Relaxed surfaces of Ca2LuS3 (P-3m1)

Miller indices refer to the conventional cell with roughly a = 4.0 Å, c = 9.7 Å. A slab's termination, or an adsorbate's site, needn't be the most stable one. Unless it was free, the lattice is the bulk crystal's, which may come from another functional.

A (10-12) slab (10 Ca, 5 Lu and 15 S atoms), relaxed in r2SCAN:
30
Lattice="3.9175 0 0 0 11.8519 0 0 0 26.489" pbc="T T F"
S 0 4.013 7.558
S 0 11.744 7.574
Ca 1.959 2.01 7.679
S 0 8.049 7.687
Ca 1.959 6.017 7.758
Lu 1.959 9.878 7.942
S 1.959 2.051 10.414
Ca 0 4.056 10.436
Ca 0 0.045 10.463
S 1.959 6.082 10.523
Lu 0 7.974 10.466
S 1.959 9.862 10.501
S 0 0.099 13.244
Ca 1.959 2.104 13.223
Lu 1.959 6.025 13.244
S 0 7.908 13.212
S 0 4.142 13.277
Ca 1.959 9.946 13.266
Ca 0 0.153 16.026
S 1.959 2.188 15.988
Lu 0 4.076 16.023
S 1.959 5.968 15.966
Ca 0 7.994 16.053
S 1.959 9.998 16.075
Lu 1.959 2.171 18.547
Ca 1.959 6.033 18.731
S 0 4.001 18.802
Ca 1.959 10.04 18.81
S 0 0.306 18.915
S 0 8.036 18.931

A (10-13) slab (10 Ca, 5 Lu and 15 S atoms), relaxed in r2SCAN with the first 11 atoms held:
30
Lattice="3.9175 0 0 1.9588 14.0719 0 0 0 26.5056" pbc="T T F"
S 3.918 10.065 11.447
Ca 1.959 12.02 11.857
S 3.918 14.012 12.306
Lu 3.918 1.803 12.619
S 1.959 3.665 12.932
Ca 3.918 5.657 13.38
S 1.959 7.612 13.79
Ca 3.918 9.566 14.2
S 1.959 11.558 14.648
Lu 3.918 13.421 14.962
S 3.918 1.211 15.275
S 1.959 4.978 7.695
Lu 3.918 6.617 8.135
S 1.959 8.563 8.223
Ca 3.918 10.593 8.741
S 1.959 12.542 9.022
Ca 1.959 0.381 9.555
S 3.918 2.344 9.946
Lu 1.959 4.17 10.23
S 3.918 6.091 10.656
Ca 1.959 8.127 11.07
Ca 1.959 3.184 15.751
S 3.918 5.155 16.181
Ca 1.959 7.164 16.618
S 3.918 9.181 17.035
Lu 1.959 11.028 17.128
S 3.918 12.774 17.683
Ca 3.918 0.678 17.985
S 1.959 2.56 18.538
Ca 3.918 4.483 18.88
